Relaxed structures: Pd2Si on GaSb(110)

The contact is strained to fit the semiconductor's face, in one or more orientations, and the learned potential PET-MAD chose the terminations. DFT then relaxed each cell, with the semiconductor's middle held.

A periodic cell with two interfaces (Ga36Pd49Sb36Si18), relaxed in r2SCAN:
139
Lattice="0 6.1322 0 -13.0083 0 0 3.3152 3.0138 37.4597" pbc="T T T"
Sb -10.84 1.533 1.084
Sb -6.504 1.533 1.084
Sb -2.168 1.533 1.084
Ga -8.672 6.132 1.084
Ga -4.336 6.132 1.084
Ga 0 6.132 1.084
Ga -10.84 3.066 3.252
Ga -6.504 3.066 3.252
Ga -2.168 3.066 3.252
Sb -8.672 4.599 3.252
Sb -4.336 4.599 3.252
Sb 0 4.599 3.252
Sb -10.84 1.533 5.42
Sb -6.504 1.533 5.42
Sb -2.168 1.533 5.42
Ga -8.672 6.132 5.42
Ga -4.336 6.132 5.42
Ga 0 6.132 5.42
Ga -6.495 3.16 7.533
Ga -10.854 3.024 7.622
Ga -2.143 3.027 7.626
Sb -8.716 4.589 7.559
Sb -4.282 4.592 7.607
Sb 0.01 4.577 7.574
Sb -6.494 1.478 9.58
Ga 0.077 6.106 9.723
Ga -8.739 6.205 9.653
Sb -2.114 1.516 9.824
Ga -4.319 6.105 9.786
Sb -10.88 1.645 9.912
Sb -8.533 4.782 11.966
Ga -6.129 2.009 12.106
Sb -0.266 4.913 12.113
Sb -4.593 5.144 12.305
Ga -1.715 2.374 12.375
Pd -8.435 1.234 12.652
Ga -11.125 1.97 12.702
Pd -10.814 5.678 13.126
Pd -4.1 2.778 13.211
Pd -6.695 3.882 13.62
Pd -2.905 6.451 13.847
Pd -0.186 6.985 13.753
Pd -9.491 3.369 13.972
Pd -5.714 6.731 14.227
Pd 0.76 3.587 14.367
Pd -1.817 2.762 14.882
Pd -8.3 5.765 14.86
Si -7.964 1.927 15.02
Si -1.493 5.047 15.12
Si -3.938 1.875 15.462
Si -10.476 4.979 15.487
Pd -10.413 1.296 15.58
Pd -3.897 4.42 15.628
Si 0.044 1.922 16.11
Si -6.437 4.998 16.07
Pd -6.085 2.7 16.195
Pd 0.407 5.762 16.315
Pd -8.646 3.689 16.745
Pd -2.161 6.776 16.741
Pd -11.398 3.381 17.102
Pd -4.92 6.479 17.094
Pd -7.659 6.804 17.441
Pd -1.137 3.696 17.492
Pd -3.694 2.717 17.874
Pd -10.188 5.769 17.879
Si -3.366 5.014 18.131
Si -9.868 1.929 18.164
Si -5.85 1.941 18.648
Pd -5.861 4.35 18.631
Si 0.666 4.983 18.673
Pd 0.678 7.423 18.691
Si -1.86 1.95 19.172
Si -8.347 5.005 19.16
Pd -8.014 2.703 19.398
Pd -1.508 5.784 19.385
Pd -10.56 3.719 19.845
Pd -4.053 6.8 19.852
Pd -0.305 3.4 20.236
Pd -6.789 6.474 20.213
Pd -3.074 3.731 20.542
Pd -9.554 6.744 20.541
Pd 0.878 5.776 21.045
Pd -5.622 2.728 21.07
Si 1.184 1.925 21.29
Si -5.313 5.021 21.295
Pd -7.88 4.393 21.625
Pd -1.35 7.465 21.68
Si -7.761 1.914 21.791
Si -1.276 5.012 21.774
Si -3.735 1.981 22.274
Si -10.234 5.025 22.254
Pd -9.935 2.677 22.417
Pd -3.442 5.794 22.456
Pd 0.57 3.693 23.011
Pd -5.937 6.823 23.122
Pd -2.173 3.421 23.349
Pd -8.684 6.497 23.354
Pd -5.005 3.84 23.668
Pd 1.49 6.831 23.663
Pd -7.606 2.811 24.094
Pd -1.055 5.877 24.087
Pd -9.872 4.391 24.608
Pd -3.399 7.518 24.639
Ga -0.539 2.069 24.734
Ga -9.846 8.068 25.023
Sb -7.202 5.167 25.091
Ga -5.654 2.085 25.321
Sb -3.251 4.937 25.293
Sb 0.812 4.87 25.561
Sb -0.992 7.799 27.544
Ga -7.495 6.035 27.664
Ga -3.118 6.178 27.742
Sb -9.703 7.542 27.662
Sb -5.36 7.599 27.843
Ga 1.061 6.156 27.893
Ga -9.692 2.979 29.828
Sb -7.55 4.533 29.848
Ga -1.03 2.991 29.851
Ga -5.345 3.098 29.926
Sb 1.135 4.507 29.922
Sb -3.148 4.572 29.871
Ga -7.525 6.08 32.04
Ga -3.189 6.08 32.04
Ga 1.147 6.08 32.04
Sb -9.693 7.613 32.04
Sb -5.357 7.613 32.04
Sb -1.021 7.613 32.04
Ga -9.693 3.014 34.208
Ga -5.357 3.014 34.208
Ga -1.021 3.014 34.208
Sb -7.525 4.547 34.208
Sb -3.189 4.547 34.208
Sb 1.147 4.547 34.208
Ga -7.525 6.08 36.376
Ga -3.189 6.08 36.376
Ga 1.147 6.08 36.376
Sb -9.693 7.613 36.376
Sb -5.357 7.613 36.376
Sb -1.021 7.613 36.376

A periodic cell with two interfaces (Ga36Pd48Sb36Si18), relaxed in r2SCAN:
138
Lattice="0 6.1322 0 -13.0083 0 0 -1.446 -0.6246 37.2703" pbc="T T T"
Ga -13.008 0 1.084
Ga -8.672 0 1.084
Ga -4.336 0 1.084
Sb -10.84 1.533 1.084
Sb -6.504 1.533 1.084
Sb -2.168 1.533 1.084
Ga -10.84 3.066 3.252
Ga -6.504 3.066 3.252
Ga -2.168 3.066 3.252
Sb -13.008 4.599 3.252
Sb -8.672 4.599 3.252
Sb -4.336 4.599 3.252
Ga -13.008 0 5.42
Ga -8.672 0 5.42
Ga -4.336 0 5.42
Sb -10.84 1.533 5.42
Sb -6.504 1.533 5.42
Sb -2.168 1.533 5.42
Sb -13.007 4.544 7.513
Ga -10.84 3.031 7.646
Ga -6.505 3.036 7.647
Ga -2.193 3.104 7.563
Sb -8.68 4.579 7.607
Sb -4.354 4.607 7.572
Ga -13.061 0.013 9.566
Ga -4.263 0.027 9.715
Ga -8.687 0.062 9.71
Sb -2.099 1.653 9.795
Sb -10.939 1.53 9.886
Sb -6.468 1.526 9.869
Pd -13.084 2.187 11.839
Sb -13.401 4.811 11.845
Sb -4.013 4.596 11.919
Sb -8.889 4.863 12.04
Ga -6.488 2.217 12.505
Ga -2.455 1.908 12.567
Ga -10.733 1.595 12.799
Pd -6.443 4.676 13.007
Pd -11.165 3.966 13.062
Pd -4.649 0.754 13.283
Pd -2.182 5.773 13.579
Pd -8.622 2.808 13.685
Pd -12.497 0.154 13.881
Pd -9.707 -0.088 14.282
Pd -3.668 3.215 14.272
Pd -0.716 3.647 14.527
Pd -7.116 0.793 14.669
Si -7.43 4.599 15.138
Si -0.919 1.444 15.16
Si -11.557 4.618 15.395
Si -5.057 1.587 15.478
Pd -11.521 2.214 15.483
Pd -5.176 5.2 15.674
Si -2.498 4.571 15.91
Si -8.986 1.58 15.979
Pd -2.887 0.728 16.205
Pd -9.372 3.876 16.225
Pd -6.794 2.822 16.681
Pd -13.373 5.714 16.673
Pd -10.594 0.101 16.986
Pd -4.01 3.147 17.062
Pd -1.273 2.799 17.339
Pd -7.816 -0.156 17.37
Pd -11.737 3.805 17.849
Pd -5.25 0.787 17.889
Si -12.077 1.523 18.11
Si -5.544 4.609 18.12
Si -3.071 1.534 18.591
Pd -9.549 2.199 18.558
Si -9.593 4.648 18.579
Pd -3.123 5.244 18.687
Si -13.567 4.583 19.143
Si -7.082 1.575 19.164
Pd -7.421 3.883 19.327
Pd -0.919 0.749 19.358
Pd -11.379 -0.238 19.759
Pd -4.871 2.838 19.805
Pd -8.639 0.096 20.137
Pd -2.123 3.117 20.158
Pd -5.876 -0.185 20.52
Pd -12.379 2.829 20.514
Pd -3.296 0.764 21.02
Pd -9.83 3.848 20.97
Si -10.179 1.558 21.166
Si -3.647 4.595 21.197
Pd -7.602 2.196 21.59
Si -7.692 4.663 21.744
Pd -1.097 5.162 21.652
Si -1.159 1.576 21.78
Si -5.178 1.562 22.216
Si -11.684 4.527 22.269
Pd -12.029 0.712 22.373
Pd -5.543 3.868 22.385
Pd -9.464 -0.118 22.888
Pd -2.976 2.824 23.018
Pd -6.716 0.127 23.288
Pd -13.182 3.129 23.413
Pd -3.832 5.647 23.55
Pd -10.483 2.703 23.623
Pd -1.316 0.64 24.031
Pd -7.997 3.923 24.045
Pd -5.657 2.284 24.595
Ga -1.851 4.448 24.673
Sb -8.316 1.478 24.926
Ga -10.399 4.831 24.963
Ga -5.661 4.766 24.956
Sb -11.978 1.069 25.175
Sb -3.374 1.358 25.36
Sb -1.399 4.005 27.381
Ga -12.235 2.444 27.491
Ga -8.022 2.386 27.497
Sb -5.803 3.925 27.499
Sb -10.104 4.034 27.528
Ga -3.55 2.535 27.749
Ga -1.405 5.483 29.631
Sb -3.608 0.837 29.733
Sb -12.288 0.932 29.67
Sb -7.965 0.897 29.686
Ga -10.14 5.529 29.705
Ga -5.817 5.498 29.674
Ga -12.286 2.441 31.85
Ga -7.95 2.441 31.85
Ga -3.614 2.441 31.85
Sb -10.118 3.974 31.85
Sb -5.782 3.974 31.85
Sb -1.446 3.974 31.85
Sb -12.286 0.908 34.018
Sb -7.95 0.908 34.018
Sb -3.614 0.908 34.018
Ga -10.118 5.508 34.018
Ga -5.782 5.508 34.018
Ga -1.446 5.508 34.018
Ga -12.286 2.441 36.186
Ga -7.95 2.441 36.186
Ga -3.614 2.441 36.186
Sb -10.118 3.974 36.186
Sb -5.782 3.974 36.186
Sb -1.446 3.974 36.186

A periodic cell with two interfaces (Ga47Pd82Sb47Si35), relaxed in r2SCAN:
211
Lattice="0 6.1322 0 -17.3443 0 0 6.4181 1.5636 40.1638" pbc="T T T"
Sb -15.176 1.533 1.084
Sb -10.84 1.533 1.084
Sb -6.504 1.533 1.084
Sb -2.168 1.533 1.084
Ga -13.008 6.132 1.084
Ga -8.672 6.132 1.084
Ga -4.336 6.132 1.084
Ga 0 6.132 1.084
Ga -15.176 3.066 3.252
Ga -10.84 3.066 3.252
Ga -6.504 3.066 3.252
Ga -2.168 3.066 3.252
Sb -13.008 4.599 3.252
Sb -8.672 4.599 3.252
Sb -4.336 4.599 3.252
Sb 0 4.599 3.252
Sb -15.176 1.533 5.42
Sb -10.84 1.533 5.42
Sb -6.504 1.533 5.42
Sb -2.168 1.533 5.42
Ga -13.008 6.132 5.42
Ga -8.672 6.132 5.42
Ga -4.336 6.132 5.42
Ga 0 6.132 5.42
Ga -10.846 3.049 7.622
Ga -6.495 3.049 7.624
Ga -15.162 3.06 7.642
Ga -2.179 3.061 7.641
Sb -8.671 4.544 7.553
Sb -12.992 4.609 7.586
Sb -4.349 4.609 7.588
Sb 0.002 4.577 7.556
Ga -8.67 6.158 9.634
Ga 0 6.133 9.698
Ga -12.993 6.2 9.722
Ga -4.344 6.195 9.729
Sb -15.181 1.527 9.858
Sb -2.16 1.529 9.858
Sb -10.798 1.59 9.887
Sb -6.54 1.587 9.89
Pd -8.675 2.344 11.641
Sb -13.214 4.438 11.703
Sb -4.108 4.428 11.708
Sb 0.006 4.367 11.677
Sb -8.67 4.927 12.121
Ga -15.276 2.803 12.321
Ga -2.043 2.791 12.332
Ga -11.119 2.962 12.481
Ga -6.218 2.963 12.474
Pd -13.91 0.614 13.025
Pd -3.414 0.61 13.027
Pd -10.412 0.633 13.073
Pd -6.929 0.635 13.066
Pd -0.015 0.583 13.055
Pd -13.88 4.289 14.401
Pd -3.462 4.29 14.411
Pd 0 4.276 14.437
Pd -6.99 4.361 14.444
Pd -10.346 4.36 14.451
Si -12.16 5.938 14.517
Si -5.18 5.94 14.507
Si -1.726 5.919 14.537
Si 1.727 5.921 14.515
Si -8.667 6.05 14.71
Pd -12.106 2.228 14.793
Pd -5.233 2.227 14.785
Pd -1.742 2.175 14.792
Pd 1.743 2.172 14.771
Pd -8.666 2.262 14.877
Pd -13.836 6.636 16.14
Pd -3.51 6.638 16.143
Pd 0.006 6.638 16.14
Pd -10.44 6.655 16.208
Pd -6.895 6.657 16.207
Si -13.874 2.839 16.468
Si -3.475 2.844 16.478
Si 0.006 2.85 16.459
Si -10.387 2.863 16.505
Si -6.946 2.862 16.51
Pd -12.132 4.52 16.756
Pd -5.214 4.523 16.757
Pd -8.664 4.574 16.828
Pd -1.746 4.556 16.767
Pd 1.752 4.554 16.752
Pd 1.759 1.448 18.147
Pd -1.751 1.463 18.141
Pd -12.137 1.45 18.198
Pd -8.664 1.443 18.211
Pd -5.208 1.469 18.193
Si -13.865 5.861 18.444
Si -3.489 5.871 18.438
Si 0.007 5.866 18.427
Si -10.408 5.863 18.494
Si -6.912 5.867 18.5
Pd -13.868 3.567 18.807
Pd -10.402 3.562 18.829
Pd -6.928 3.569 18.842
Pd -3.492 3.583 18.819
Pd 0.016 3.567 18.784
Si -1.735 2.801 20.347
Pd -12.135 5.188 20.331
Pd -8.661 5.191 20.342
Pd -1.723 5.195 20.292
Pd 1.741 5.194 20.313
Pd -13.864 1.172 20.435
Pd -3.478 1.17 20.414
Pd 0.008 1.18 20.389
Si -12.126 2.801 20.4
Si -8.681 2.8 20.412
Si -5.206 2.801 20.431
Si 1.746 2.8 20.378
Pd -5.221 5.189 20.417
Pd -10.398 1.164 20.473
Pd -6.943 1.183 20.474
Pd -3.45 3.631 21.922
Pd 0.004 3.633 21.896
Pd 3.476 3.635 21.922
Pd -10.389 3.647 21.957
Pd -6.969 3.616 21.973
Si -0.023 5.912 22.335
Si -10.426 5.914 22.449
Si -6.962 5.898 22.391
Si -3.44 5.906 22.365
Si 3.509 5.916 22.38
Pd -1.733 1.561 22.613
Pd -8.711 1.538 22.736
Pd -5.181 1.541 22.704
Pd 1.731 1.541 22.652
Pd -12.111 1.588 22.682
Pd 1.737 4.668 23.911
Pd -12.114 4.597 24.002
Pd -5.193 4.6 23.986
Pd -1.725 4.564 23.976
Pd -8.721 4.597 24.065
Si 0.016 2.901 24.226
Si 3.481 2.912 24.244
Si -10.489 2.882 24.345
Si -6.963 2.898 24.275
Si -3.376 2.872 24.259
Pd -0.067 6.705 24.617
Pd 3.541 6.714 24.647
Pd -6.962 6.631 24.666
Pd -3.367 6.656 24.653
Pd -10.488 6.681 24.77
Pd -5.179 2.241 25.774
Pd -8.671 2.255 25.885
Pd 1.742 2.286 25.882
Pd -1.705 2.249 26.075
Si 1.734 6.023 26.108
Pd -12.237 2.274 26.173
Pd 0.028 4.408 26.23
Pd 3.446 4.426 26.236
Si -5.212 5.96 26.167
Si -8.639 5.98 26.334
Pd -3.481 4.361 26.352
Si -1.74 5.996 26.357
Pd -10.407 4.387 26.469
Pd -6.909 4.351 26.491
Si -12.145 6 26.454
Pd -6.828 6.997 27.745
Pd -3.702 6.814 27.847
Pd 0.166 6.759 27.829
Pd 3.296 6.776 27.792
Pd -10.327 6.944 27.831
Sb -4.904 3.104 28.295
Ga 3.515 3.067 28.321
Sb -8.425 3.044 28.406
Sb 0.691 3.114 28.443
Ga -11.283 3.07 28.456
Pd -1.653 4.698 28.491
Ga -1.971 2.257 28.688
Sb 2.24 6.262 30.22
Ga 4.355 4.471 30.305
Sb -10.908 6.144 30.296
Sb -6.714 6.213 30.293
Sb -2.507 6.271 30.446
Ga -4.626 4.659 30.539
Ga -0.039 4.876 30.473
Ga -8.774 4.631 30.602
Ga -10.944 1.499 32.524
Ga -6.611 1.501 32.533
Ga 2.142 1.556 32.506
Sb -0.02 3.162 32.54
Sb -4.463 3.066 32.615
Sb 4.288 3.106 32.584
Ga -2.21 1.677 32.656
Sb -8.77 3.023 32.656
Ga -8.758 4.63 34.744
Ga -4.422 4.63 34.744
Ga -0.086 4.63 34.744
Ga 4.25 4.63 34.744
Sb -10.926 6.163 34.744
Sb -6.59 6.163 34.744
Sb -2.254 6.163 34.744
Sb 2.082 6.163 34.744
Ga -10.926 1.564 36.912
Ga -6.59 1.564 36.912
Ga -2.254 1.564 36.912
Ga 2.082 1.564 36.912
Sb -8.758 3.097 36.912
Sb -4.422 3.097 36.912
Sb -0.086 3.097 36.912
Sb 4.25 3.097 36.912
Ga -8.758 4.63 39.08
Ga -4.422 4.63 39.08
Ga -0.086 4.63 39.08
Ga 4.25 4.63 39.08
Sb -10.926 6.163 39.08
Sb -6.59 6.163 39.08
Sb -2.254 6.163 39.08
Sb 2.082 6.163 39.08

A periodic cell with two interfaces (Ga51Pd80Sb52Si34), relaxed in r2SCAN:
217
Lattice="0 6.1322 0 -17.3443 0 0 4.2523 0.0775 42.3365" pbc="T T T"
Sb -15.176 1.533 1.084
Sb -10.84 1.533 1.084
Sb -6.504 1.533 1.084
Sb -2.168 1.533 1.084
Ga -13.008 6.132 1.084
Ga -8.672 6.132 1.084
Ga -4.336 6.132 1.084
Ga 0 6.132 1.084
Ga -15.176 3.066 3.252
Ga -10.84 3.066 3.252
Ga -6.504 3.066 3.252
Ga -2.168 3.066 3.252
Sb -13.008 4.599 3.252
Sb -8.672 4.599 3.252
Sb -4.336 4.599 3.252
Sb 0 4.599 3.252
Sb -15.176 1.533 5.42
Sb -10.84 1.533 5.42
Sb -6.504 1.533 5.42
Sb -2.168 1.533 5.42
Ga -13.008 6.132 5.42
Ga -8.672 6.132 5.42
Ga -4.336 6.132 5.42
Ga 0 6.132 5.42
Ga -15.196 3.057 7.608
Ga -10.858 3.064 7.58
Ga -6.491 3.063 7.582
Ga -2.153 3.056 7.609
Sb -13.03 4.592 7.58
Sb -8.674 4.569 7.556
Sb -4.319 4.592 7.582
Sb -0.003 4.615 7.627
Sb -10.851 1.495 9.724
Sb -6.5 1.493 9.726
Ga -13.039 6.131 9.735
Ga -8.677 6.124 9.681
Ga -4.311 6.128 9.741
Sb -15.195 1.546 9.815
Sb -2.158 1.546 9.818
Ga -0.004 6.126 9.833
Ga -10.827 3.05 11.864
Ga -6.527 3.049 11.865
Sb -12.994 4.555 11.883
Sb -8.676 4.592 11.857
Sb -4.359 4.554 11.894
Ga -15.194 3.074 12.024
Ga -2.158 3.072 12.03
Sb -0.004 4.622 12.084
Ga -12.818 6.084 14.036
Ga -8.673 6.11 14.023
Ga -4.538 6.093 14.044
Sb -15.032 1.456 14.243
Sb -10.736 1.671 14.185
Sb -6.616 1.68 14.188
Sb -2.318 1.456 14.251
Ga 0.001 5.976 14.449
Pd -12.11 3.87 15.145
Pd -8.66 3.838 15.183
Pd -15.694 3.856 15.181
Pd -5.223 3.871 15.153
Pd -1.633 3.852 15.19
Pd -12.144 0.164 16.524
Pd -5.186 0.161 16.538
Pd -15.669 0.145 16.551
Pd -8.666 0.144 16.58
Pd -1.654 0.146 16.553
Si -13.881 4.668 16.578
Si -3.446 4.667 16.586
Si -10.4 4.666 16.664
Si -6.934 4.666 16.676
Pd -13.91 2.258 16.839
Pd -3.42 2.256 16.846
Si 0.013 4.599 16.828
Pd -10.399 2.269 16.882
Pd -6.934 2.267 16.892
Pd 0.014 2.244 17.113
Pd -12.193 3.964 18.241
Pd -5.14 3.96 18.241
Pd -8.673 3.955 18.281
Pd -1.783 3.991 18.315
Pd 1.814 3.994 18.318
Si -12.149 1.647 18.579
Si -8.675 1.612 18.585
Si -5.18 1.638 18.584
Si -1.758 1.643 18.638
Si 1.785 1.647 18.639
Pd -10.442 6.038 18.896
Pd -6.905 6.037 18.902
Pd -13.856 6.095 18.89
Pd -3.462 6.088 18.893
Pd 0.015 6.055 18.951
Pd -10.433 3.046 20.283
Pd -6.918 3.019 20.26
Pd -3.474 3.039 20.314
Pd -13.844 3.059 20.334
Pd 0.025 3.059 20.287
Si -5.214 4.759 20.547
Si -12.125 4.769 20.57
Si -8.669 4.756 20.565
Si -1.736 4.776 20.599
Si 1.77 4.779 20.611
Pd -12.138 0.929 20.941
Pd -8.687 0.928 20.913
Pd -5.193 0.916 20.942
Pd -1.728 0.943 20.957
Pd 1.768 0.949 20.956
Pd 0.021 5.449 22.427
Si -13.854 1.706 22.54
Si -10.415 1.703 22.514
Si -6.95 1.704 22.488
Si -3.464 1.713 22.509
Si 0.031 1.713 22.513
Pd -8.68 3.32 22.534
Pd -5.223 3.338 22.529
Pd -1.702 3.331 22.548
Pd -13.863 5.449 22.48
Pd -10.396 5.448 22.471
Pd -6.962 5.449 22.46
Pd -3.454 5.443 22.485
Pd -12.126 3.341 22.582
Pd 1.749 3.338 22.582
Pd -5.215 0.886 24.023
Pd -1.694 0.885 24.044
Pd -12.127 0.868 24.079
Pd -8.681 0.888 24.059
Pd 1.741 0.871 24.074
Si -8.699 4.733 24.471
Si -5.206 4.737 24.465
Si -1.712 4.738 24.471
Si 1.784 4.724 24.542
Si -12.162 4.722 24.552
Pd -3.469 2.963 24.734
Pd -13.852 2.94 24.813
Pd -10.426 2.966 24.824
Pd -6.946 2.979 24.785
Pd 0.031 2.985 24.818
Pd -13.854 6.043 26.142
Pd -10.436 6.025 26.122
Pd -6.927 6.012 26.07
Pd -3.463 6.038 26.066
Pd 0.04 5.976 26.103
Si -5.154 1.624 26.344
Si -12.193 1.629 26.44
Si -8.679 1.606 26.385
Si -1.754 1.597 26.359
Si 1.781 1.589 26.426
Pd -1.797 3.939 26.745
Pd -5.144 3.956 26.745
Pd 1.845 3.922 26.837
Pd -8.687 3.998 26.766
Pd -12.204 3.983 26.858
Pd -0.016 2.179 27.949
Pd -10.424 2.258 28.008
Pd -6.912 2.259 27.955
Pd -13.845 2.153 28.226
Pd -3.473 2.235 28.152
Si 0.005 4.545 28.232
Si -6.957 4.654 28.323
Pd -5.204 0.131 28.392
Pd -1.723 0.088 28.407
Si -3.497 4.611 28.445
Si -10.394 4.658 28.385
Pd 1.667 0.095 28.521
Pd -8.641 0.177 28.539
Pd -12.066 0.134 28.633
Ga -13.84 4.567 28.79
Pd -8.669 3.739 29.809
Pd -5.341 3.793 29.859
Pd -1.681 3.826 29.867
Pd 1.448 3.648 29.993
Pd -11.806 3.74 30.139
Ga -0.019 0.083 30.421
Sb -10.486 1.324 30.54
Sb -6.951 1.488 30.536
Sb -2.47 1.402 30.623
Sb 2.707 1.271 30.659
Ga -4.73 6.136 30.854
Sb -13.151 4.871 32.309
Sb -8.816 4.897 32.409
Ga -2.226 3.21 32.636
Ga 2.166 3.186 32.571
Ga -10.902 3.288 32.577
Sb -0.046 4.677 32.587
Ga -6.813 3.211 32.68
Sb -4.506 4.501 32.84
Ga -8.807 0.065 34.736
Sb 2.133 1.619 34.73
Sb -10.941 1.66 34.71
Ga -13.036 6.171 34.685
Ga -4.452 0.141 34.819
Ga -0.039 0.108 34.775
Sb -6.653 1.592 34.783
Sb -2.232 1.596 34.751
Ga -10.924 3.144 36.916
Ga -6.588 3.144 36.916
Ga -2.252 3.144 36.916
Ga 2.084 3.144 36.916
Sb -13.092 4.677 36.916
Sb -8.756 4.677 36.916
Sb -4.42 4.677 36.916
Sb -0.084 4.677 36.916
Ga -13.092 0.078 39.084
Ga -8.756 0.078 39.084
Ga -4.42 0.078 39.084
Ga -0.084 0.078 39.084
Sb -10.924 1.611 39.084
Sb -6.588 1.611 39.084
Sb -2.252 1.611 39.084
Sb 2.084 1.611 39.084
Ga -10.924 3.144 41.253
Ga -6.588 3.144 41.253
Ga -2.252 3.144 41.253
Ga 2.084 3.144 41.253
Sb -13.092 4.677 41.253
Sb -8.756 4.677 41.253
Sb -4.42 4.677 41.253
Sb -0.084 4.677 41.253
